Computed properties of ThOHF (R-3m)

ThOHF was derived from ThOHCl (R-3m; itself a constructed crystal) by replacing Cl by F.

Method
We optimised the atoms and lattice with plane-wave r2SCAN+D3(BJ), keeping the symmetry. For comparison we relaxed it with the hybrid HSE06+D3(BJ), rVV10 and the machine-learned potential SevenNet-0+D3(BJ).

Computing times, on virtual CPUs of a shared AMD EPYC server
Method | k-points | One run
r2SCAN+D3(BJ) | 7×7×7 | 22 s on 1 CPU
rVV10 | 7×7×7 | 21 s on 1 CPU
r2SCAN+D4 | 7×7×7 | 20 s on 1 CPU
RS-DDH | 4×4×4 | 33 s on 1 CPU
HSE06+D3(BJ) | 4×4×4 | 35 s on 1 CPU
SevenNet-0+D3(BJ) | n/a | under 1 s on 1 CPU
One run is the wall time to compute the 8-atom cell from scratch, at fixed geometry with those k-points, plus any analysis of its bands, orbitals and charges, which differs between methods. One run of RS-DDH leaves out the run for its permittivity. Semilocal runs correct the energies, forces and stresses of HSE06+D3(BJ) for a coarse k-mesh, and a single run's time leaves them out.

The cell's proportions changed by 22% as it relaxed. Spin-orbit coupling is left out of the properties listed below, though the crystal holds Th. HSE06+D3(BJ): In tests on layered crystals, this functional made a layer's own lattice about 1% too small, and put the layers about 3% too close. The HSE06+D3(BJ) k-mesh is coarse, which can put its gap about 0.05 eV off.

Structure
Trigonal, R-3m (No. 166, hexagonal axes), with a = 3.839 Å, c = 24.125 Å
H 6c (0, 0, 0.4239)
O 6c (0, 0, 0.1942)
F 6c (0, 0, 0.2947)
Th 6c (0, 0, 0.0986)

Stability
At 0 K, r2SCAN+D3(BJ) finds no imaginary vibration at the zone centre, though SevenNet-0+D3(BJ) finds it unstable, with imaginary vibration in a supercell of 32 atoms (down to 70i cm⁻¹).

Properties
Property | r2SCAN+D3(BJ) | HSE06+D3(BJ) | rVV10 | SevenNet-0+D3(BJ)
Band gap (eV) | 4.54 | 5.77 | 4.00 | n/a
Formation energy (eV/atom) | −2.991 | n/a | −2.879 | −2.797
Volume per atom (Å³) | 12.83 | 12.56 | 13.16 | 13.28
Bulk modulus (GPa) | n/a | 70 | 65 | 56
Harmonic-mean electron mass (m_e) | 6.011 | n/a | 5.360 | n/a
Harmonic-mean hole mass (m_e) | 1.22 | 1.14 | 1.31 | n/a
Shear modulus (GPa) | n/a | 27 | 22 | 13
Highest TO phonon at Γ (cm⁻¹) | 1431 | 1482 | 1382 | 1621

In r2SCAN+D3(BJ) the gap is indirect; the valence edge is mainly O p and H s; the conduction edge is mainly Th f.